Relaxed point defects in Ag2InGaO4 (P-3m1)

Each is one defect in a periodic cell, named by the atoms that it adds and removes. Nearby atoms may have rearranged, and its site needn't be the most stable one. Unless it was free, the lattice is the bulk crystal's, which may come from another functional.

O in place of one Ga atom (Ag24Ga11In12O49, charge -1), loosely relaxed in r2SCAN:
96
Lattice="9.3859 5.4189 0 0 10.8379 0 0 0 12.581" pbc="T T T"
In 3.142 5.407 0.041
In 6.268 5.402 0.034
In 7.841 8.12 0.022
In 6.273 10.825 0.028
In 4.716 13.534 0.015
In 4.705 8.115 0.056
O 0.044 1.787 1.107
O 0.016 7.213 1.119
O 1.57 9.924 1.114
O 3.136 12.626 1.132
O 7.858 15.318 1.113
O 1.572 4.483 1.158
O 4.71 4.493 1.19
O 3.123 7.216 1.177
O 6.283 7.21 1.195
O 4.697 9.938 1.171
O 7.848 9.923 1.173
O 6.289 12.64 1.156
Ag 3.151 1.833 3.216
Ag 1.574 4.44 3.249
Ag 7.802 4.565 3.184
Ag 9.317 7.164 3.17
Ag 1.635 9.901 3.197
Ag 9.379 12.613 3.201
Ag 6.325 12.67 3.246
Ag 4.723 4.541 3.28
Ag 3.101 7.214 3.267
Ag 6.182 7.269 3.285
Ag 7.827 9.889 3.264
Ag 4.696 9.967 3.263
O 8.927 7.005 5.213
O 1.91 9.758 5.199
O 3.207 1.9 5.284
O 1.59 4.433 5.339
O 7.755 4.893 5.255
O 4.735 10.002 5.348
O 9.363 12.569 5.268
O 6.352 12.7 5.333
O 4.734 4.566 5.368
O 3.099 7.186 5.352
O 6.092 7.321 5.362
O 7.82 9.882 5.352
O 8.99 5.623 5.636
Ga 1.538 8.177 6.241
Ga 3.093 10.861 6.246
Ga 0.015 5.359 6.262
Ga 3.119 5.456 6.319
Ga 4.615 8.191 6.318
Ga 6.246 10.852 6.313
Ga 4.778 13.587 6.277
Ga 1.747 2.751 6.443
Ga 6.169 5.554 6.424
Ga 7.673 8.136 6.415
Ga 7.889 13.44 6.408
O 1.818 1.065 7.248
O 0.027 3.497 7.189
O 1.529 6.236 7.235
O 0.004 8.757 7.248
O 4.764 11.826 7.235
O 6.354 14.495 7.217
O 3.238 3.684 7.292
O 4.571 6.363 7.317
O 3.134 9.047 7.289
O 6.185 9.133 7.31
O 7.833 11.643 7.262
O 7.379 6.58 7.451
Ag 0.015 3.536 9.307
Ag 1.552 6.281 9.325
Ag 0.023 8.997 9.285
Ag 1.607 11.745 9.283
Ag 7.84 11.672 9.348
Ag 4.725 11.774 9.326
Ag 6.319 14.47 9.326
Ag 3.202 3.639 9.374
Ag 4.655 6.346 9.397
Ag 7.753 6.358 9.413
Ag 3.143 9.031 9.355
Ag 6.228 9.055 9.39
O 0.007 3.597 11.41
O 3.162 3.614 11.45
O 1.591 6.292 11.425
O 0.024 9.012 11.379
O 3.165 9.007 11.437
O 1.59 11.723 11.378
O 4.723 11.731 11.429
O 7.833 11.705 11.43
O 6.264 14.445 11.426
O 4.709 6.312 11.483
O 7.831 6.308 11.47
O 6.267 9.012 11.476
In 1.584 2.693 12.538
In 0.031 10.817 12.532
In 7.842 13.526 12.535
In 0.02 5.394 12.575
In 1.582 8.11 12.554
In 3.145 10.825 12.556

O in place of one Ga atom (Ag24Ga11In12O49, charge -3), loosely relaxed in r2SCAN:
96
Lattice="9.3859 5.4189 0 0 10.8379 0 0 0 12.581" pbc="T T T"
In 4.71 2.724 0.037
In 0.014 5.434 0.045
In 3.143 5.439 0.039
In 6.275 5.434 0.008
In 1.573 8.143 0.005
In 4.703 8.145 0.039
In 3.139 10.853 0.014
In 6.27 10.857 0.042
In 7.839 13.562 0.002
O 0.019 1.837 1.006
O 7.855 4.536 1.117
O 6.284 7.242 1.149
O 1.555 9.956 1.121
O 3.131 1.825 1.151
O 1.581 4.516 1.178
O 4.713 4.537 1.177
O 0.012 7.246 1.161
O 3.134 7.246 1.18
O 7.832 9.932 1.178
O 4.7 9.955 1.183
O 6.28 12.665 1.178
Ag 9.362 6.788 2.976
Ag 1.637 9.848 3.241
Ag 7.74 15.251 3.236
Ag 3.114 1.818 3.252
Ag 1.575 4.494 3.289
Ag 4.697 4.51 3.284
Ag -0.001 7.194 3.251
Ag 3.135 7.216 3.284
Ag 6.276 7.23 3.253
Ag 4.693 9.931 3.289
Ag 7.816 9.905 3.29
Ag 6.255 12.628 3.283
O 9.295 6.289 4.897
O 7.47 15.094 5.244
O 6.207 7.241 5.319
O 1.891 9.687 5.251
O 9.377 12.556 5.308
O 3.158 12.657 5.317
O 1.574 4.515 5.37
O 4.647 4.49 5.361
O 3.147 7.157 5.358
O 9.372 7.685 5.351
O 4.722 9.908 5.368
O 7.792 9.933 5.372
O 6.219 12.568 5.357
Ga 3.135 5.407 6.314
Ga 6.316 5.388 6.289
Ga 1.537 8.138 6.31
Ga 4.67 8.099 6.309
Ga 3.062 10.803 6.292
Ga 6.237 10.822 6.317
Ga 9.377 10.825 6.32
Ga 4.701 13.519 6.306
Ga 7.832 13.551 6.307
Ga 1.606 2.694 6.386
Ga 7.764 8.116 6.387
O 3.152 3.628 7.284
O 1.579 6.282 7.268
O 4.673 6.295 7.27
O 7.577 6.445 7.309
O 3.165 8.979 7.324
O 6.222 9.044 7.291
O 9.381 9.095 7.337
O 4.701 11.716 7.271
O 7.79 11.701 7.271
O 1.801 11.864 7.311
O 9.376 14.135 7.309
O 6.206 14.397 7.32
Ag 1.574 6.327 9.349
Ag 4.7 6.321 9.348
Ag 7.776 6.332 9.311
Ag 0.001 8.969 9.31
Ag 4.694 11.74 9.349
Ag 1.622 11.755 9.316
Ag 3.154 3.63 9.356
Ag 0.007 3.668 9.375
Ag 3.152 9.013 9.375
Ag 6.238 9.045 9.362
Ag 7.817 11.743 9.351
Ag 6.238 14.43 9.37
O 3.168 3.646 11.45
O 0.016 3.659 11.442
O 7.813 6.335 11.396
O 0.015 9.024 11.403
O 1.604 11.754 11.4
O 6.261 3.62 11.456
O 1.579 6.328 11.459
O 4.701 6.342 11.458
O 3.151 9.041 11.461
O 6.249 9.064 11.454
O 7.833 11.745 11.46
O 4.712 11.759 11.459
In 1.596 2.734 12.542
In 7.823 8.15 12.542
In 0.014 10.844 12.494

O in place of one Ga atom (Ag24Ga11In12O49, charge -2, atomic moments summing to 0.9 μB), loosely relaxed in r2SCAN:
96
Lattice="9.3859 5.4189 0 0 10.8379 0 0 0 12.581" pbc="T T T"
In 0.011 5.422 0.032
In 3.147 5.436 0.038
In 6.27 5.428 0.006
In 4.702 8.134 0.038
In 3.141 10.844 0.012
In 6.276 10.849 0.041
In 4.715 13.556 0.039
O 0.017 1.808 1.068
O 1.554 9.951 1.134
O 7.861 15.374 1.133
O 3.131 1.813 1.161
O 1.578 4.512 1.182
O 4.716 4.53 1.184
O 0.014 7.241 1.151
O 3.134 7.24 1.182
O 6.286 7.23 1.162
O 4.702 9.947 1.184
O 7.84 9.927 1.187
O 6.283 12.659 1.181
Ag 9.378 6.728 3.053
Ag 3.134 1.825 3.248
Ag -0.001 7.18 3.234
Ag 6.252 7.244 3.248
Ag 1.676 9.815 3.224
Ag 7.708 15.235 3.219
Ag 1.567 4.482 3.282
Ag 4.684 4.518 3.282
Ag 3.134 7.197 3.276
Ag 4.709 9.934 3.285
Ag 7.819 9.903 3.287
Ag 6.251 12.62 3.276
O 9.323 6.265 5.007
O 1.875 9.713 5.24
O 7.479 15.124 5.23
O 3.164 1.844 5.303
O 3.136 7.17 5.347
O 6.2 7.264 5.305
O 9.371 7.628 5.347
O 6.226 12.584 5.348
O 9.37 12.551 5.285
O 1.57 4.496 5.364
O 4.643 4.505 5.354
O 4.718 9.925 5.362
O 7.79 9.917 5.371
Ga 3.134 5.425 6.313
Ga 6.303 5.407 6.286
Ga 1.527 8.149 6.295
Ga 4.65 8.121 6.306
Ga 3.063 10.818 6.289
Ga 6.23 10.842 6.318
Ga 9.374 10.829 6.313
Ga 4.716 13.536 6.305
Ga 7.835 13.561 6.294
Ga 1.662 2.733 6.408
Ga 7.708 8.151 6.41
O 1.804 1.056 7.294
O 3.176 3.653 7.299
O 1.57 6.276 7.259
O 4.664 6.324 7.263
O 7.567 6.471 7.29
O 3.144 8.998 7.313
O 6.195 9.068 7.301
O 9.379 9.06 7.309
O 4.702 11.741 7.268
O 7.794 11.693 7.261
O 9.373 14.135 7.288
O 6.223 14.42 7.308
Ag 1.571 6.318 9.342
Ag 4.701 6.333 9.344
Ag 7.79 6.338 9.307
Ag 0 8.985 9.298
Ag 7.82 11.734 9.343
Ag 1.61 11.76 9.312
Ag 0.007 3.632 9.368
Ag 3.164 3.635 9.375
Ag 3.14 9.02 9.37
Ag 6.231 9.049 9.377
Ag 4.695 11.75 9.35
Ag 6.253 14.438 9.366
O 0.016 3.633 11.446
O 7.82 6.331 11.403
O 0.016 9.021 11.4
O 1.602 11.752 11.405
O 3.162 3.634 11.466
O 6.266 3.618 11.455
O 1.581 6.318 11.453
O 4.703 6.336 11.454
O 3.151 9.037 11.457
O 6.256 9.05 11.466
O 7.834 11.737 11.451
O 4.714 11.753 11.461
In 0.018 10.837 12.488
In 1.589 2.722 12.563
In 1.579 8.134 12.579
In 7.827 8.141 12.565
In 7.837 13.553 12.576

O in place of one In atom (Ag24Ga12In11O49, charge +1), loosely relaxed in r2SCAN:
96
Lattice="9.3859 5.4189 0 0 10.8379 0 0 0 12.581" pbc="T T T"
In 7.879 8.061 0.111
In 1.526 8.217 0.112
In 6.263 5.364 0.174
In 7.773 13.592 0.164
O 1.545 4.51 1.119
O 4.676 9.931 1.12
O 0.021 1.815 1.198
O 3.116 1.811 1.155
O 4.613 4.483 1.186
O 3.132 7.222 1.159
O 6.251 7.226 1.17
O 1.59 9.948 1.205
O 7.819 9.951 1.155
O 6.188 12.603 1.186
O 9.374 12.644 1.169
O 7.702 4.45 1.324
Ag 1.55 4.515 3.206
Ag 3.148 7.216 3.246
Ag 9.385 7.25 3.212
Ag 1.587 9.904 3.219
Ag 4.688 9.915 3.21
Ag 7.824 9.952 3.241
Ag 3.106 12.629 3.223
Ag 4.653 4.482 3.264
Ag 6.265 7.226 3.257
Ag 6.213 12.625 3.261
Ag 9.381 12.644 3.255
Ag 7.805 15.339 3.315
O 0.002 1.811 5.297
O 1.578 4.52 5.316
O 0.006 7.217 5.345
O 3.147 7.216 5.346
O 6.26 7.222 5.349
O 1.578 9.925 5.302
O 4.709 9.931 5.321
O 7.826 9.943 5.34
O 3.148 12.651 5.314
O 4.706 4.511 5.36
O 6.267 12.648 5.354
O 7.823 15.345 5.373
Ga 1.571 2.714 6.255
Ga 0.013 5.414 6.299
Ga 3.138 5.417 6.303
Ga 6.26 5.419 6.318
Ga 1.585 8.121 6.285
Ga 4.708 8.125 6.307
Ga 7.827 8.136 6.283
Ga 0.016 10.837 6.256
Ga 3.147 10.828 6.257
Ga 6.268 10.835 6.302
Ga 4.707 13.545 6.308
Ga 7.832 13.537 6.318
O 0.017 3.602 7.237
O 7.85 6.334 7.233
O 0.032 9.028 7.234
O 3.143 9.035 7.245
O 1.577 11.734 7.197
O 3.13 3.602 7.256
O 1.576 6.315 7.261
O 4.705 6.317 7.284
O 6.267 9.034 7.265
O 4.694 11.733 7.253
O 7.834 11.739 7.276
O 6.27 14.446 7.296
Ag 1.736 11.838 9.243
Ag 3.116 3.645 9.346
Ag 7.899 6.295 9.311
Ag 3.12 9.021 9.341
Ag 9.376 9.023 9.335
Ag 0.033 9.133 9.311
Ag 4.712 11.719 9.344
Ag 6.259 3.615 9.394
Ag 4.739 6.304 9.382
Ag 1.55 6.381 9.356
Ag 6.3 8.994 9.362
Ag 7.833 11.79 9.374
O 1.812 1.053 11.223
O 3.092 3.662 11.413
O 7.983 6.008 11.407
O 1.519 6.455 11.441
O 6.341 8.938 11.448
O 3.075 9.009 11.42
O 9.333 9.011 11.415
O 4.711 11.698 11.413
O 9.189 14.772 11.405
O 6.243 3.612 11.476
O 4.779 6.285 11.467
O 7.829 11.843 11.461
O 9.185 5.32 11.866
In 1.513 2.64 12.567
In 4.646 2.686 12.553
In 3.101 5.443 12.567
In 4.688 8.127 12.559
In 3.038 10.845 12.573
In 6.257 10.817 12.565
In 9.38 10.842 12.552

O in place of one In atom (Ag24Ga12In11O49, charge -1), loosely relaxed in r2SCAN:
96
Lattice="9.3859 5.4189 0 0 10.8379 0 0 0 12.581" pbc="T T T"
In 7.898 8.05 0.102
In 1.533 8.244 0.107
In 6.279 5.366 0.174
In 7.783 13.602 0.171
O 1.555 4.523 1.111
O 4.688 9.931 1.11
O 0.033 1.836 1.187
O 3.138 1.818 1.158
O 4.625 4.495 1.187
O 0.002 7.228 1.161
O 3.138 7.235 1.154
O 6.257 7.234 1.163
O 7.831 9.946 1.151
O 1.598 9.959 1.189
O 6.202 12.602 1.184
O 7.718 4.461 1.322
Ag 0.009 1.817 3.214
Ag 1.551 4.514 3.205
Ag 3.143 7.218 3.241
Ag 1.577 9.934 3.214
Ag 4.684 9.92 3.205
Ag 7.823 9.95 3.239
Ag 3.127 12.641 3.228
Ag 4.664 4.494 3.264
Ag 0.001 7.235 3.253
Ag 6.269 7.221 3.254
Ag 6.226 12.627 3.262
Ag 7.776 15.326 3.323
O 1.566 4.516 5.325
O 3.134 7.206 5.346
O 9.375 7.228 5.312
O 1.567 9.912 5.311
O 4.698 9.924 5.325
O 7.813 9.94 5.345
O 3.141 12.644 5.328
O 4.699 4.509 5.367
O 6.246 7.22 5.352
O 6.261 12.643 5.366
O 9.382 12.625 5.353
O 7.813 15.34 5.389
Ga 1.562 2.706 6.26
Ga 0.003 5.409 6.3
Ga 3.128 5.409 6.305
Ga 6.251 5.412 6.321
Ga 1.569 8.118 6.279
Ga 4.694 8.12 6.3
Ga 7.821 8.129 6.279
Ga 0.006 10.832 6.255
Ga 3.13 10.826 6.26
Ga 6.253 10.833 6.304
Ga 4.691 13.538 6.316
Ga 7.819 13.533 6.322
O 0.002 3.604 7.24
O 7.827 6.333 7.232
O 0.018 9.019 7.234
O 3.131 9.025 7.239
O 1.553 11.727 7.19
O 3.117 3.601 7.251
O 1.568 6.312 7.263
O 4.694 6.316 7.281
O 6.257 9.03 7.262
O 4.684 11.725 7.251
O 7.824 11.732 7.28
O 6.253 14.44 7.295
Ag 7.876 6.285 9.306
Ag 3.115 9.033 9.336
Ag 9.384 9.016 9.336
Ag 0.001 9.1 9.309
Ag 1.654 11.788 9.254
Ag 3.111 3.624 9.351
Ag 6.245 3.605 9.401
Ag 4.738 6.3 9.383
Ag 1.558 6.378 9.362
Ag 6.304 8.994 9.36
Ag 4.699 11.72 9.35
Ag 7.828 11.786 9.381
O 1.91 1.109 11.221
O 3.122 3.694 11.423
O 7.964 6.019 11.394
O 1.533 6.464 11.449
O 6.358 8.939 11.446
O 3.099 9.009 11.413
O 9.347 9.024 11.411
O 4.755 11.703 11.423
O 9.187 14.741 11.394
O 6.254 3.616 11.486
O 4.794 6.3 11.467
O 7.85 11.847 11.465
O 9.202 5.319 11.805
In 1.535 2.639 12.566
In 4.655 2.694 12.556
In 0.004 5.425 12.558
In 3.121 5.453 12.574
In 4.697 8.134 12.56
In 6.278 10.82 12.572
In 3.045 10.855 12.566

O in place of one In atom (Ag24Ga12In11O49, charge -3), loosely relaxed in r2SCAN:
96
Lattice="9.3859 5.4189 0 0 10.8379 0 0 0 12.581" pbc="T T T"
In 1.509 2.588 0.004
In 4.693 2.708 0.004
In 0.002 5.417 0
In 3.118 5.414 0.03
In 3.019 10.835 0.001
In 6.25 10.85 0.028
In 7.891 13.647 0.004
In 6.357 5.393 0.1
In 7.888 8.057 0.112
O 1.567 4.499 1.145
O 6.268 12.646 1.148
O 4.676 4.514 1.18
O 0.012 7.194 1.169
O 3.107 7.24 1.155
O 6.231 7.234 1.18
O 1.614 9.906 1.214
O 4.67 9.939 1.154
O 7.812 9.953 1.179
O 3.16 12.647 1.172
O 0.049 1.987 1.34
O 7.69 15.219 1.33
Ag 1.584 4.507 3.228
Ag 4.7 4.492 3.245
Ag 0.022 7.215 3.236
Ag 3.131 7.231 3.23
Ag 6.266 7.218 3.244
Ag 1.6 9.915 3.219
Ag 4.691 9.93 3.231
Ag 7.846 9.943 3.246
Ag 3.148 12.631 3.239
Ag 6.274 12.634 3.228
Ag 0.076 1.879 3.304
Ag 7.798 15.257 3.295
O 0.035 7.192 5.348
O 3.16 7.204 5.347
O 6.261 7.228 5.335
O 1.609 9.914 5.323
O 4.731 9.924 5.348
O 7.851 15.3 5.35
O 0.066 1.814 5.356
O 1.604 4.508 5.354
O 4.716 4.501 5.353
O 7.851 9.927 5.354
O 3.178 12.636 5.352
O 6.286 12.619 5.353
Ga 0.057 10.809 6.247
Ga 1.606 2.7 6.307
Ga 0.039 5.407 6.313
Ga 3.158 5.405 6.316
Ga 6.277 5.394 6.266
Ga 1.602 8.11 6.29
Ga 4.726 8.114 6.31
Ga 7.857 8.13 6.27
Ga 3.168 10.821 6.291
Ga 6.288 10.824 6.317
Ga 4.726 13.527 6.313
Ga 7.854 13.521 6.303
O 7.876 6.295 7.095
O 0.047 9.017 7.225
O 3.165 9.014 7.245
O 1.605 11.713 7.228
O 0.031 3.607 7.26
O 3.159 3.596 7.273
O 1.601 6.311 7.268
O 4.727 6.303 7.269
O 6.295 9.017 7.271
O 4.726 11.721 7.269
O 7.855 11.729 7.271
O 6.282 14.433 7.255
Ag 7.798 6.325 9.097
Ag 0.023 8.993 9.317
Ag 3.148 9.022 9.347
Ag 1.609 11.738 9.318
Ag 0.002 3.579 9.373
Ag 3.134 3.591 9.387
Ag 1.584 6.323 9.379
Ag 4.708 6.286 9.404
Ag 6.299 9.03 9.407
Ag 4.705 11.724 9.38
Ag 7.843 11.748 9.386
Ag 6.286 14.463 9.37
O 7.26 6.614 10.953
O 0.008 8.865 11.307
O 1.71 11.807 11.308
O 6.247 3.633 11.442
O 1.578 6.326 11.448
O 3.161 9.014 11.408
O 9.36 9.024 11.445
O 4.694 11.728 11.448
O 3.11 3.612 11.457
O 4.69 6.28 11.493
O 6.295 9.047 11.499
O 7.81 11.751 11.457
O 8.301 6.075 11.916
In 4.692 8.123 12.576
In 1.51 8.228 12.579

O in place of one In atom (Ag24Ga12In11O49, charge -2, atomic moments summing to 0.9 μB), loosely relaxed in r2SCAN:
96
Lattice="9.3859 5.4189 0 0 10.8379 0 0 0 12.581" pbc="T T T"
In 3.095 5.434 0.01
In 4.662 8.142 -0.001
In 6.222 10.853 0.012
In 6.267 5.387 0.167
In 7.851 8.126 0.17
O 1.539 4.509 1.135
O 3.091 7.242 1.146
O 4.655 9.952 1.147
O 6.246 12.665 1.135
O 3.128 1.82 1.16
O 4.617 4.506 1.196
O 6.222 7.24 1.188
O 1.588 9.915 1.214
O 7.788 9.998 1.196
O 9.37 12.63 1.159
O 0.024 1.971 1.299
O 7.69 15.25 1.296
Ag 1.573 4.502 3.219
Ag 0.02 7.221 3.229
Ag 3.13 7.226 3.228
Ag 1.609 9.908 3.222
Ag 4.694 9.932 3.229
Ag 3.142 12.629 3.23
Ag 6.274 12.645 3.219
Ag 0.059 1.864 3.282
Ag 4.682 4.491 3.26
Ag 6.261 7.223 3.264
Ag 7.838 9.959 3.261
Ag 7.801 15.277 3.279
O 0.062 1.803 5.345
O 1.61 4.499 5.339
O 0.046 7.189 5.337
O 3.177 7.196 5.344
O 1.621 9.906 5.32
O 4.747 9.915 5.344
O 3.187 12.63 5.337
O 6.298 12.62 5.34
O 7.861 15.309 5.344
O 4.735 4.5 5.356
O 6.28 7.22 5.351
O 7.861 9.917 5.357
Ga 0.067 10.804 6.249
Ga 1.614 2.692 6.295
Ga 0.048 5.403 6.305
Ga 3.171 5.399 6.309
Ga 6.294 5.391 6.281
Ga 1.614 8.102 6.282
Ga 4.736 8.109 6.314
Ga 7.87 8.122 6.283
Ga 3.181 10.814 6.283
Ga 6.3 10.82 6.31
Ga 4.737 13.523 6.304
Ga 7.866 13.519 6.295
O 7.887 6.292 7.143
O 0.056 9.009 7.221
O 3.175 9.009 7.244
O 1.616 11.711 7.221
O 0.046 3.6 7.26
O 3.168 3.59 7.259
O 1.611 6.302 7.258
O 4.74 6.298 7.277
O 6.307 9.012 7.278
O 4.737 11.72 7.258
O 7.865 11.726 7.261
O 6.297 14.427 7.258
Ag 7.894 6.279 9.161
Ag 0.023 8.981 9.307
Ag 3.144 9.024 9.342
Ag 1.621 11.746 9.307
Ag -0.001 3.591 9.371
Ag 3.135 3.601 9.366
Ag 6.275 3.624 9.37
Ag 1.581 6.325 9.364
Ag 4.73 6.295 9.4
Ag 6.301 9.013 9.402
Ag 4.699 11.725 9.365
Ag 7.835 11.742 9.368
O 7.497 6.499 11.106
O 1.671 0.99 11.302
O 9.36 14.312 11.302
O 3.1 3.638 11.437
O 1.556 6.343 11.435
O 3.135 9.024 11.404
O 4.667 11.732 11.437
O 7.782 11.748 11.44
O 6.229 3.671 11.451
O 4.726 6.297 11.491
O 6.293 9.009 11.493
O 9.316 9.019 11.451
O 8.444 5.963 12.05
In 1.505 2.625 12.565
In 4.666 2.711 12.572
In 1.487 8.24 12.577
In 2.989 10.843 12.579
In 9.367 10.853 12.572
In 7.861 13.636 12.567

Ag in place of one O atom (Ag25Ga12In12O47, charge +1), loosely relaxed in r2SCAN:
96
Lattice="9.3859 5.4189 0 0 10.8379 0 0 0 12.581" pbc="T T T"
In 3.166 5.386 0.007
In 4.748 8.092 0.001
In 7.848 13.506 0.005
In 7.918 8.066 0.219
O 1.591 4.463 1.146
O 0.048 7.216 1.144
O 1.548 9.941 1.075
O 3.135 12.607 1.125
O 7.936 15.376 1.068
O 4.728 4.47 1.155
O 3.16 7.201 1.156
O 6.271 7.158 1.213
O 4.714 9.905 1.161
O 7.856 9.968 1.204
O 6.273 12.63 1.151
Ag 0.546 1.088 2.017
Ag 3.135 1.814 3.225
Ag 1.583 4.53 3.234
Ag 4.673 4.525 3.234
Ag 7.878 4.576 3.18
Ag 3.128 7.18 3.239
Ag 0.03 7.256 3.224
Ag 1.666 9.74 3.211
Ag 4.674 9.927 3.246
Ag 6.172 12.814 3.227
Ag 6.13 7.175 3.287
Ag 7.588 10.431 3.26
Ag 8.758 8.122 3.513
O 3.115 1.825 5.308
O 1.525 4.529 5.324
O 4.66 4.542 5.316
O 7.793 4.551 5.28
O 3.103 7.231 5.322
O 1.564 9.931 5.289
O 4.683 9.945 5.336
O 6.226 12.681 5.307
O 9.357 12.655 5.304
O 6.219 7.253 5.364
O 9.358 7.256 5.395
O 7.781 9.973 5.351
Ga 9.359 5.439 6.242
Ga 1.537 2.726 6.283
Ga 4.668 2.731 6.276
Ga 3.095 5.433 6.286
Ga 6.227 5.438 6.286
Ga 1.543 8.142 6.266
Ga 4.664 8.144 6.312
Ga 3.112 10.85 6.261
Ga 6.231 10.862 6.313
Ga 9.355 10.861 6.299
Ga 7.791 13.575 6.253
Ga 7.788 8.142 6.384
O 1.554 0.899 7.198
O 3.102 3.623 7.228
O 6.236 3.64 7.222
O 1.533 6.344 7.234
O 4.653 6.329 7.25
O 3.103 9.044 7.234
O 4.672 11.763 7.232
O 7.792 11.785 7.241
O 9.361 14.475 7.178
O 7.786 6.313 7.251
O 6.229 9.052 7.294
O 9.358 9.071 7.277
Ag 0 8.966 9.243
Ag 3.132 3.613 9.318
Ag 1.566 6.3 9.328
Ag 4.677 6.309 9.342
Ag 7.776 6.349 9.329
Ag 3.143 9.017 9.325
Ag 1.613 11.734 9.264
Ag 4.711 11.731 9.323
Ag 7.814 11.75 9.336
Ag 6.266 14.454 9.321
Ag 6.291 9.009 9.41
Ag 9.359 9.032 9.376
O 0.038 8.884 11.32
O 1.637 11.721 11.347
O 3.165 3.586 11.407
O 1.601 6.263 11.419
O 4.718 6.288 11.431
O 7.81 6.368 11.415
O 3.177 8.992 11.416
O 4.742 11.704 11.412
O 7.849 11.711 11.426
O 6.306 14.431 11.416
O 6.372 8.949 11.514
O 9.376 8.971 11.473
In 0.011 10.73 12.21
In 1.606 2.694 12.505
In 1.614 8.075 12.548
In 3.185 10.797 12.549
In 4.729 13.519 12.547
In 0.027 5.393 12.574
In 6.28 5.39 12.577
In 6.294 10.792 12.571

Ag in place of one O atom (Ag25Ga12In12O47, charge +3), loosely relaxed in r2SCAN:
96
Lattice="9.3859 5.4189 0 0 10.8379 0 0 0 12.581" pbc="T T T"
In 4.679 2.78 0.025
In 3.117 5.488 0.027
In 6.249 5.49 0.029
In 1.551 8.183 0.037
In 3.111 10.906 0.007
In 7.804 13.608 0.04
In 4.676 8.193 0.057
O 9.363 7.292 1.07
O 7.794 10.021 1.134
O 3.09 1.877 1.184
O 1.542 4.571 1.166
O 4.685 4.583 1.2
O 7.848 4.606 1.171
O 3.113 7.282 1.218
O 6.263 7.294 1.202
O 1.524 10.028 1.183
O 4.671 10.017 1.188
O 6.232 12.719 1.192
O 9.371 12.697 1.189
Ag 0.673 0.83 2.785
Ag 1.613 4.519 3.225
Ag 7.855 4.535 3.242
Ag 7.564 10.274 3.184
Ag 3.184 1.899 3.254
Ag 4.738 4.536 3.257
Ag 3.24 7.063 3.269
Ag 6.33 7.278 3.266
Ag 1.81 9.403 3.273
Ag 4.67 9.968 3.253
Ag 9.362 12.602 3.251
Ag 6.211 12.766 3.255
Ag 8.962 8.204 4.031
O 3.138 1.827 5.342
O 1.581 4.455 5.33
O 4.727 4.508 5.346
O 0.002 7.166 5.344
O 4.676 9.919 5.348
O 7.805 9.896 5.324
O 6.255 12.628 5.348
O 7.868 15.316 5.335
O 3.148 7.179 5.363
O 6.274 7.243 5.363
O 1.557 9.85 5.37
Ga 0.001 5.389 6.28
Ga 3.194 5.424 6.334
Ga 6.284 5.399 6.284
Ga 1.579 8.039 6.333
Ga 4.646 8.125 6.331
Ga 3.118 10.811 6.272
Ga 6.197 10.854 6.327
Ga 4.747 13.55 6.324
Ga 7.82 13.465 6.314
Ga 1.751 2.782 6.414
Ga 0.012 10.585 6.41
Ga 7.634 8.188 6.49
O 1.452 0.938 7.094
O 7.939 6.341 7.13
O 9.382 8.882 7.12
O 7.808 11.662 7.247
O 3.212 3.641 7.306
O 1.575 6.237 7.256
O 4.752 6.323 7.275
O 3.102 9.013 7.28
O 6.174 9.069 7.319
O 4.646 11.749 7.258
O 9.382 14.315 7.31
O 6.309 14.448 7.26
Ag 1.534 0.938 9.268
Ag 7.835 6.351 9.29
Ag 9.377 9.011 9.295
Ag 6.283 3.642 9.378
Ag 3.174 3.659 9.403
Ag 1.571 6.302 9.37
Ag 4.718 6.357 9.391
Ag 3.102 9.048 9.392
Ag 6.192 9.075 9.415
Ag 7.802 11.737 9.356
Ag 4.659 11.778 9.366
Ag 9.38 14.379 9.397
O 1.579 0.966 11.367
O 7.766 6.402 11.377
O 9.361 9.106 11.389
O 4.665 11.823 11.444
O 7.801 11.824 11.432
O 9.374 14.477 11.449
O 3.129 3.69 11.459
O 6.251 3.685 11.464
O 1.559 6.387 11.45
O 4.681 6.394 11.475
O 3.109 9.085 11.474
O 6.214 9.1 11.466
In 9.359 5.486 12.44
In 1.546 2.782 12.536
In 7.795 8.207 12.567
In 6.231 10.922 12.574
In 9.365 10.903 12.568
